Relaxed surfaces of Pd5Cu4Be9 (P4/mmm)

Miller indices refer to the conventional cell with roughly a = 8.3 Å, c = 2.8 Å. A slab's termination, or an adsorbate's site, needn't be the most stable one. Unless it was free, the lattice is the bulk crystal's, which may come from another functional.

A (110) slab (18 Be, 8 Cu and 10 Pd atoms), relaxed in RPBE with the first 12 atoms held:
36
Lattice="2.8217 0 0 0 11.8523 0 0 0 24.1827" pbc="T T F"
Be 1.411 0 11.117
Pd 0 2.031 11.117
Be 1.411 3.977 11.117
Pd 0 5.926 11.117
Be 1.411 7.876 11.117
Pd 0 9.821 11.117
Pd 0 0 13.148
Be 1.411 2.014 13.131
Cu 0 3.937 13.106
Be 1.411 5.926 13.066
Cu 0 7.915 13.106
Be 1.411 9.838 13.131
Be 1.411 0 7.25
Cu 0 2.003 7.209
Cu 0 9.849 7.209
Be 1.411 3.938 7.3
Pd 0 5.926 7.266
Be 1.411 7.914 7.3
Pd 0 0 9.138
Be 1.411 2.008 9.058
Be 1.411 5.926 9.117
Be 1.411 9.845 9.058
Cu 0 3.922 9.173
Cu 0 7.93 9.173
Cu 0 1.99 15.011
Pd 0 5.926 14.973
Cu 0 9.863 15.011
Be 1.411 0 15.125
Be 1.411 3.907 15.086
Be 1.411 7.945 15.086
Be 1.411 1.965 16.945
Be 1.411 9.887 16.945
Pd 0 0 16.988
Pd 0 3.908 16.999
Be 1.411 5.926 16.957
Pd 0 7.944 16.999

A (110) slab with H added as an adsorbate (36 Be, 16 Cu, 1 H and 20 Pd atoms), relaxed in RPBE with the first 48 atoms held:
73
Lattice="5.6433 0 0 0 11.8523 0 0 0 24.1827" pbc="T T F"
Pd 0 0 5.945
Pd 2.822 0 5.945
Pd 0 3.908 5.934
Pd 2.822 3.908 5.934
Pd 0 7.944 5.934
Pd 2.822 7.944 5.934
Be 1.411 1.965 5.988
Be 4.232 1.965 5.988
Be 1.411 5.926 5.976
Be 4.232 5.926 5.976
Be 1.411 9.887 5.988
Be 4.232 9.887 5.988
Be 1.411 0 7.808
Be 4.232 0 7.808
Be 1.411 3.907 7.847
Be 4.232 3.907 7.847
Be 1.411 7.945 7.847
Be 4.232 7.945 7.847
Cu 0 1.99 7.922
Cu 2.822 1.99 7.922
Cu 0 9.863 7.922
Cu 2.822 9.863 7.922
Pd 0 5.926 7.959
Pd 2.822 5.926 7.959
Pd 0 0 9.785
Pd 2.822 0 9.785
Be 1.411 2.014 9.802
Be 4.232 2.014 9.802
Cu 0 3.937 9.827
Cu 2.822 3.937 9.827
Cu 0 7.915 9.827
Cu 2.822 7.915 9.827
Be 1.411 9.838 9.802
Be 4.232 9.838 9.802
Be 1.411 5.926 9.867
Be 4.232 5.926 9.867
Be 1.411 0 11.816
Be 4.232 0 11.816
Pd 0 2.031 11.816
Pd 2.822 2.031 11.816
Be 1.411 3.977 11.816
Be 4.232 3.977 11.816
Pd 0 5.926 11.816
Pd 2.822 5.926 11.816
Be 1.411 7.876 11.816
Be 4.232 7.876 11.816
Pd 0 9.821 11.816
Pd 2.822 9.821 11.816
Be 1.411 1.997 13.801
Cu 2.824 3.887 13.778
Cu 5.641 3.887 13.778
Be 1.411 5.899 13.807
Be 4.232 5.894 13.804
Cu 2.823 7.924 13.757
Cu 5.642 7.924 13.757
Pd 0.013 11.851 13.802
Pd 2.808 11.851 13.802
Be 1.411 9.839 13.863
Be 4.232 9.846 13.872
Be 4.232 1.978 13.965
Be 4.232 3.916 15.633
Be 1.411 4.015 15.603
Be 1.411 7.899 15.635
Be 4.232 7.925 15.631
Be 4.232 11.808 15.64
Pd 2.828 5.934 15.662
Pd 5.637 5.934 15.662
Cu 0.01 9.832 15.711
Cu 2.811 9.832 15.711
Cu 0.041 1.982 15.769
Cu 2.78 1.982 15.769
Be 1.411 11.844 15.755
H 1.411 1.246 16.71

A (110) slab with H added as an adsorbate (36 Be, 16 Cu, 1 H and 20 Pd atoms), relaxed in RPBE with the first 48 atoms held:
73
Lattice="5.6433 0 0 0 11.8523 0 0 0 24.1827" pbc="T T F"
Pd 0 0 5.945
Pd 2.822 0 5.945
Pd 0 3.908 5.934
Pd 2.822 3.908 5.934
Pd 0 7.944 5.934
Pd 2.822 7.944 5.934
Be 1.411 1.965 5.988
Be 4.232 1.965 5.988
Be 1.411 5.926 5.976
Be 4.232 5.926 5.976
Be 1.411 9.887 5.988
Be 4.232 9.887 5.988
Be 1.411 0 7.808
Be 4.232 0 7.808
Be 1.411 3.907 7.847
Be 4.232 3.907 7.847
Be 1.411 7.945 7.847
Be 4.232 7.945 7.847
Cu 0 1.99 7.922
Cu 2.822 1.99 7.922
Cu 0 9.863 7.922
Cu 2.822 9.863 7.922
Pd 0 5.926 7.959
Pd 2.822 5.926 7.959
Pd 0 0 9.785
Pd 2.822 0 9.785
Be 1.411 2.014 9.802
Be 4.232 2.014 9.802
Cu 0 3.937 9.827
Cu 2.822 3.937 9.827
Cu 0 7.915 9.827
Cu 2.822 7.915 9.827
Be 1.411 9.838 9.802
Be 4.232 9.838 9.802
Be 1.411 5.926 9.867
Be 4.232 5.926 9.867
Be 1.411 0 11.816
Be 4.232 0 11.816
Pd 0 2.031 11.816
Pd 2.822 2.031 11.816
Be 1.411 3.977 11.816
Be 4.232 3.977 11.816
Pd 0 5.926 11.816
Pd 2.822 5.926 11.816
Be 1.411 7.876 11.816
Be 4.232 7.876 11.816
Pd 0 9.821 11.816
Pd 2.822 9.821 11.816
Pd 2.827 0.019 13.818
Pd 5.638 0.019 13.818
Be 4.232 2.001 13.781
Cu 2.858 3.908 13.771
Cu 5.607 3.908 13.771
Be 1.411 5.886 13.803
Be 4.232 5.925 13.809
Cu 0.007 7.923 13.755
Cu 2.815 7.923 13.755
Be 1.411 2.027 13.939
Be 4.232 9.835 13.873
Be 1.411 9.854 13.853
Be 1.411 3.934 15.581
Be 1.411 7.874 15.637
Be 4.232 7.9 15.622
Be 4.232 3.915 15.698
Pd 2.823 5.919 15.656
Pd 5.642 5.919 15.656
Cu 0.023 9.802 15.713
Cu 2.798 9.802 15.713
Be 4.232 11.675 15.665
Be 1.411 11.828 15.684
Cu 2.843 1.978 15.753
Cu 5.622 1.978 15.753
H 4.232 2.646 16.658

A (110) slab with H added as an adsorbate (36 Be, 16 Cu, 1 H and 20 Pd atoms), relaxed in RPBE with the first 48 atoms held:
73
Lattice="5.6433 0 0 0 11.8523 0 0 0 24.1827" pbc="T T F"
Be 1.411 0 6
Be 4.232 0 6
Cu 0 2.003 5.959
Cu 2.822 2.003 5.959
Pd 0 5.926 6.016
Pd 2.822 5.926 6.016
Cu 0 9.849 5.959
Cu 2.822 9.849 5.959
Be 1.411 3.938 6.05
Be 4.232 3.938 6.05
Be 1.411 7.914 6.05
Be 4.232 7.914 6.05
Be 1.411 2.008 7.808
Be 4.232 2.008 7.808
Be 1.411 9.845 7.808
Be 4.232 9.845 7.808
Pd 0 0 7.888
Pd 2.822 0 7.888
Cu 0 3.922 7.923
Cu 2.822 3.922 7.923
Be 1.411 5.926 7.867
Be 4.232 5.926 7.867
Cu 0 7.93 7.923
Cu 2.822 7.93 7.923
Be 1.411 0 9.867
Be 4.232 0 9.867
Pd 0 2.031 9.867
Pd 2.822 2.031 9.867
Be 1.411 3.977 9.867
Be 4.232 3.977 9.867
Pd 0 5.926 9.867
Pd 2.822 5.926 9.867
Be 1.411 7.876 9.867
Be 4.232 7.876 9.867
Pd 0 9.821 9.867
Pd 2.822 9.821 9.867
Be 1.411 5.926 11.816
Be 4.232 5.926 11.816
Pd 0 0 11.898
Pd 2.822 0 11.898
Be 1.411 2.014 11.881
Be 4.232 2.014 11.881
Cu 0 3.937 11.856
Cu 2.822 3.937 11.856
Cu 0 7.915 11.856
Cu 2.822 7.915 11.856
Be 1.411 9.838 11.881
Be 4.232 9.838 11.881
Pd 0.006 5.934 13.728
Pd 2.816 5.934 13.728
Cu 2.824 1.991 13.752
Cu 5.641 1.991 13.752
Be 1.411 3.915 13.832
Be 4.232 3.915 13.825
Be 1.411 7.936 13.807
Cu 0.015 9.846 13.754
Cu 2.807 9.846 13.754
Be 1.411 0.006 13.882
Be 4.232 7.952 13.879
Be 4.232 11.84 13.876
Be 4.232 9.894 15.646
Pd 2.824 0.008 15.735
Pd 5.641 0.008 15.735
Be 1.411 1.963 15.687
Be 4.232 1.968 15.697
Pd 2.822 3.9 15.734
Pd 5.643 3.9 15.734
Be 4.232 5.925 15.678
Be 1.411 9.931 15.684
Be 1.411 5.943 15.775
Pd 0.019 7.98 15.796
Pd 2.803 7.98 15.796
H 1.411 7.171 16.79

A (110) slab with H added as an adsorbate (36 Be, 16 Cu, 1 H and 20 Pd atoms), relaxed in RPBE with the first 48 atoms held:
73
Lattice="5.6433 0 0 0 11.8523 0 0 0 24.1827" pbc="T T F"
Pd 0 0 5.945
Pd 2.822 0 5.945
Pd 0 3.908 5.934
Pd 2.822 3.908 5.934
Pd 0 7.944 5.934
Pd 2.822 7.944 5.934
Be 1.411 1.965 5.988
Be 4.232 1.965 5.988
Be 1.411 5.926 5.976
Be 4.232 5.926 5.976
Be 1.411 9.887 5.988
Be 4.232 9.887 5.988
Be 1.411 0 7.808
Be 4.232 0 7.808
Be 1.411 3.907 7.847
Be 4.232 3.907 7.847
Be 1.411 7.945 7.847
Be 4.232 7.945 7.847
Cu 0 1.99 7.922
Cu 2.822 1.99 7.922
Cu 0 9.863 7.922
Cu 2.822 9.863 7.922
Pd 0 5.926 7.959
Pd 2.822 5.926 7.959
Pd 0 0 9.785
Pd 2.822 0 9.785
Be 1.411 2.014 9.802
Be 4.232 2.014 9.802
Cu 0 3.937 9.827
Cu 2.822 3.937 9.827
Cu 0 7.915 9.827
Cu 2.822 7.915 9.827
Be 1.411 9.838 9.802
Be 4.232 9.838 9.802
Be 1.411 5.926 9.867
Be 4.232 5.926 9.867
Be 1.411 0 11.816
Be 4.232 0 11.816
Pd 0 2.031 11.816
Pd 2.822 2.031 11.816
Be 1.411 3.977 11.816
Be 4.232 3.977 11.816
Pd 0 5.926 11.816
Pd 2.822 5.926 11.816
Be 1.411 7.876 11.816
Be 4.232 7.876 11.816
Pd 0 9.821 11.816
Pd 2.822 9.821 11.816
Cu 0 3.968 13.695
Cu 2.822 7.921 13.741
Pd 0 0.01 13.833
Pd 2.822 0.022 13.772
Be 1.42 5.929 13.812
Be 4.224 5.929 13.812
Cu 0 7.957 13.757
Be 1.347 2.034 13.891
Be 4.297 2.034 13.891
Cu 2.822 3.889 13.85
Be 1.426 9.856 13.869
Be 4.217 9.856 13.869
Pd 0 6.035 15.64
Be 1.479 7.915 15.62
Be 4.164 7.915 15.62
Cu 2.822 2.017 15.694
Be 1.204 3.907 15.686
Be 4.439 3.907 15.686
Pd 2.822 5.862 15.677
Cu 0 9.819 15.719
Cu 2.822 9.851 15.711
Be 1.46 11.817 15.682
Be 4.183 11.817 15.682
Cu 0 1.894 15.835
H 0 3.395 16.693

A (301) slab (36 Be, 16 Cu and 20 Pd atoms), relaxed in RPBE:
72
Lattice="8.3809 0 0 0 11.912 0 0 0 20.3133" pbc="T T F"
Pd 0 1.999 7.184
Cu 2.848 1.996 7.169
Cu 5.533 1.996 7.169
Pd 2.738 5.943 7.199
Pd 5.643 5.943 7.199
Cu 0 5.958 7.224
Cu 0 9.903 7.215
Pd 2.721 9.923 7.154
Pd 5.659 9.923 7.154
Be 1.484 3.949 7.311
Be 6.897 3.949 7.311
Be 4.19 3.962 7.276
Be 1.335 7.925 7.309
Be 4.19 7.944 7.32
Be 7.046 7.925 7.309
Be 1.3 11.91 7.279
Be 4.19 11.885 7.287
Be 7.081 11.91 7.279
Be 1.411 2.043 9.009
Be 4.19 2.048 9.047
Be 6.97 2.043 9.009
Be 4.19 5.974 9.049
Be 4.19 9.951 9.031
Be 1.403 5.968 9.092
Be 6.978 5.968 9.092
Be 1.384 9.966 9.062
Be 6.997 9.966 9.062
Pd 2.755 0.05 9.166
Pd 5.626 0.05 9.166
Pd 0 3.999 9.216
Cu 0 0.036 9.296
Cu 2.843 4.032 9.251
Cu 5.538 4.032 9.251
Cu 0 8.005 9.267
Pd 2.751 7.954 9.268
Pd 5.63 7.954 9.268
Cu 0 2.021 11.047
Pd 2.751 2.072 11.045
Pd 5.63 2.072 11.045
Cu 0 9.99 11.017
Pd 0 6.027 11.097
Cu 2.843 5.994 11.062
Cu 5.538 5.994 11.062
Pd 2.755 9.976 11.148
Pd 5.626 9.976 11.148
Be 1.403 4.058 11.222
Be 6.978 4.058 11.222
Be 1.384 0.06 11.252
Be 4.19 0.075 11.283
Be 6.997 0.06 11.252
Be 4.19 4.052 11.264
Be 1.411 7.983 11.304
Be 4.19 7.978 11.267
Be 6.97 7.983 11.304
Be 1.335 2.1 13.004
Be 4.19 2.082 12.993
Be 7.046 2.1 13.004
Be 1.484 6.077 13.002
Be 4.19 6.064 13.037
Be 6.897 6.077 13.002
Be 1.3 10.028 13.034
Be 7.081 10.028 13.034
Be 4.19 10.053 13.026
Cu 0 0.123 13.099
Cu 0 4.067 13.089
Pd 2.738 4.082 13.114
Pd 5.643 4.082 13.114
Pd 0 8.027 13.13
Cu 2.848 8.03 13.144
Cu 5.533 8.03 13.144
Pd 2.721 0.102 13.16
Pd 5.659 0.102 13.16

A (301) slab with H added as an adsorbate (36 Be, 16 Cu, 1 H and 20 Pd atoms), relaxed in RPBE with the first 36 atoms held:
73
Lattice="8.3809 0 0 0 11.912 0 0 0 20.3133" pbc="T T F"
Pd 0 1.999 5.934
Cu 2.848 1.996 5.919
Cu 5.533 1.996 5.919
Pd 2.738 5.943 5.949
Pd 5.643 5.943 5.949
Pd 2.721 9.923 5.904
Pd 5.659 9.923 5.904
Be 4.19 3.962 6.026
Cu 0 5.958 5.974
Cu 0 9.903 5.965
Be 1.3 11.91 6.029
Be 4.19 11.885 6.037
Be 7.081 11.91 6.029
Be 1.484 3.949 6.061
Be 6.897 3.949 6.061
Be 1.335 7.925 6.059
Be 4.19 7.944 6.07
Be 7.046 7.925 6.059
Be 1.411 2.043 7.759
Be 4.19 2.048 7.797
Be 6.97 2.043 7.759
Be 1.403 5.968 7.842
Be 4.19 5.974 7.799
Be 6.978 5.968 7.842
Be 1.384 9.966 7.812
Be 4.19 9.951 7.781
Be 6.997 9.966 7.812
Pd 2.755 0.05 7.916
Pd 5.626 0.05 7.916
Cu 0 0.036 8.046
Pd 0 3.999 7.966
Cu 2.843 4.032 8.001
Cu 5.538 4.032 8.001
Cu 0 8.005 8.017
Pd 2.751 7.954 8.018
Pd 5.63 7.954 8.018
Cu 0 2.023 9.776
Pd 2.754 2.062 9.809
Pd 5.627 2.062 9.809
Pd 0 6.033 9.849
Cu 2.846 6.008 9.822
Cu 5.535 6.008 9.822
Cu 0 9.996 9.759
Pd 2.76 9.987 9.904
Pd 5.621 9.987 9.904
Be 1.378 0.066 10.033
Be 4.19 0.076 9.992
Be 7.003 0.066 10.033
Be 1.411 4.065 9.957
Be 4.19 4.056 10.006
Be 6.97 4.065 9.957
Be 4.19 8.003 10.016
Be 1.401 7.999 10.056
Be 6.98 7.999 10.056
Be 1.321 2.106 11.735
Be 7.06 2.106 11.735
Be 4.19 2.121 11.754
Cu 0 4.086 11.826
Be 1.487 6.095 11.754
Be 4.19 6.076 11.808
Be 6.894 6.095 11.754
Be 1.306 10.026 11.764
Be 7.075 10.026 11.764
Cu 0 0.114 11.877
Pd 2.738 4.098 11.862
Pd 5.643 4.098 11.862
Pd 0 8.031 11.893
Cu 2.848 8.031 11.881
Cu 5.533 8.031 11.881
Be 4.19 10.068 11.852
Pd 2.757 0.139 11.95
Pd 5.624 0.139 11.95
H 4.19 11.273 12.924

A (301) slab with H added as an adsorbate (36 Be, 16 Cu, 1 H and 20 Pd atoms), relaxed in RPBE with the first 36 atoms held:
73
Lattice="8.3809 0 0 0 11.912 0 0 0 20.3133" pbc="T T F"
Pd 0 1.999 5.934
Cu 2.848 1.996 5.919
Cu 5.533 1.996 5.919
Pd 2.738 5.943 5.949
Pd 5.643 5.943 5.949
Pd 2.721 9.923 5.904
Pd 5.659 9.923 5.904
Be 4.19 3.962 6.026
Cu 0 5.958 5.974
Cu 0 9.903 5.965
Be 1.3 11.91 6.029
Be 4.19 11.885 6.037
Be 7.081 11.91 6.029
Be 1.484 3.949 6.061
Be 6.897 3.949 6.061
Be 1.335 7.925 6.059
Be 4.19 7.944 6.07
Be 7.046 7.925 6.059
Be 1.411 2.043 7.759
Be 4.19 2.048 7.797
Be 6.97 2.043 7.759
Be 1.403 5.968 7.842
Be 4.19 5.974 7.799
Be 6.978 5.968 7.842
Be 1.384 9.966 7.812
Be 4.19 9.951 7.781
Be 6.997 9.966 7.812
Pd 2.755 0.05 7.916
Pd 5.626 0.05 7.916
Cu 0 0.036 8.046
Pd 0 3.999 7.966
Cu 2.843 4.032 8.001
Cu 5.538 4.032 8.001
Cu 0 8.005 8.017
Pd 2.751 7.954 8.018
Pd 5.63 7.954 8.018
Cu 0 2.018 9.783
Pd 2.748 2.079 9.799
Pd 5.633 2.079 9.799
Pd 0 6.036 9.844
Cu 2.866 6.019 9.843
Cu 5.515 6.019 9.843
Cu 0 9.988 9.755
Be 4.19 7.984 9.922
Pd 2.764 9.965 9.928
Pd 5.616 9.965 9.928
Be 1.382 0.058 9.987
Be 4.19 0.09 10.028
Be 6.999 0.058 9.987
Be 1.411 4.073 9.961
Be 4.19 4.059 10.016
Be 6.97 4.073 9.961
Be 1.404 7.987 10.075
Be 6.977 7.987 10.075
Be 1.477 6.083 11.734
Be 6.904 6.083 11.734
Cu 0 0.148 11.831
Be 1.315 2.131 11.751
Be 4.19 2.092 11.75
Be 7.065 2.131 11.751
Cu 0 4.1 11.832
Be 1.276 10.046 11.784
Be 7.105 10.046 11.784
Be 4.19 10.174 11.78
Pd 2.716 0.131 11.913
Pd 5.665 0.131 11.913
Pd 2.738 4.09 11.868
Pd 5.643 4.09 11.868
Be 4.19 6.082 11.861
Pd 0 8.025 11.905
Cu 2.849 8.057 11.891
Cu 5.531 8.057 11.891
H 4.19 7.406 12.808

A (301) slab with H added as an adsorbate (36 Be, 16 Cu, 1 H and 20 Pd atoms), relaxed in RPBE with the first 36 atoms held:
73
Lattice="8.3809 0 0 0 11.912 0 0 0 20.3133" pbc="T T F"
Pd 0 1.999 5.934
Cu 2.848 1.996 5.919
Cu 5.533 1.996 5.919
Pd 2.738 5.943 5.949
Pd 5.643 5.943 5.949
Pd 2.721 9.923 5.904
Pd 5.659 9.923 5.904
Be 4.19 3.962 6.026
Cu 0 5.958 5.974
Cu 0 9.903 5.965
Be 1.3 11.91 6.029
Be 4.19 11.885 6.037
Be 7.081 11.91 6.029
Be 1.484 3.949 6.061
Be 6.897 3.949 6.061
Be 1.335 7.925 6.059
Be 4.19 7.944 6.07
Be 7.046 7.925 6.059
Be 1.411 2.043 7.759
Be 4.19 2.048 7.797
Be 6.97 2.043 7.759
Be 1.403 5.968 7.842
Be 4.19 5.974 7.799
Be 6.978 5.968 7.842
Be 1.384 9.966 7.812
Be 4.19 9.951 7.781
Be 6.997 9.966 7.812
Pd 2.755 0.05 7.916
Pd 5.626 0.05 7.916
Cu 0 0.036 8.046
Pd 0 3.999 7.966
Cu 2.843 4.032 8.001
Cu 5.538 4.032 8.001
Cu 0 8.005 8.017
Pd 2.751 7.954 8.018
Pd 5.63 7.954 8.018
Cu 0 9.996 9.723
Cu 0 2.018 9.792
Pd 2.749 2.067 9.793
Pd 5.632 2.067 9.793
Cu 2.85 5.993 9.807
Cu 5.531 5.993 9.807
Pd 0 6.05 9.868
Pd 2.741 9.97 9.925
Pd 5.64 9.97 9.925
Be 1.371 0.047 10.004
Be 7.01 0.047 10.004
Be 4.19 0.068 10.026
Be 4.19 4.044 9.996
Be 1.401 4.06 9.964
Be 6.98 4.06 9.964
Be 4.19 7.976 10.007
Be 1.41 7.986 10.054
Be 6.971 7.986 10.054
Be 1.345 2.127 11.748
Be 4.19 2.073 11.741
Be 7.035 2.127 11.748
Be 1.518 6.072 11.741
Be 6.863 6.072 11.741
Cu 0 0.193 11.838
Be 4.19 6.069 11.791
Be 1.235 10.043 11.804
Be 7.146 10.043 11.804
Be 4.19 10.061 11.786
Pd 2.721 0.108 11.911
Pd 5.66 0.108 11.911
Cu 0 4.088 11.85
Pd 2.745 4.082 11.855
Pd 5.636 4.082 11.855
Pd 0 7.956 11.926
Cu 2.865 8.027 11.884
Cu 5.516 8.027 11.884
H 0 9.513 12.808
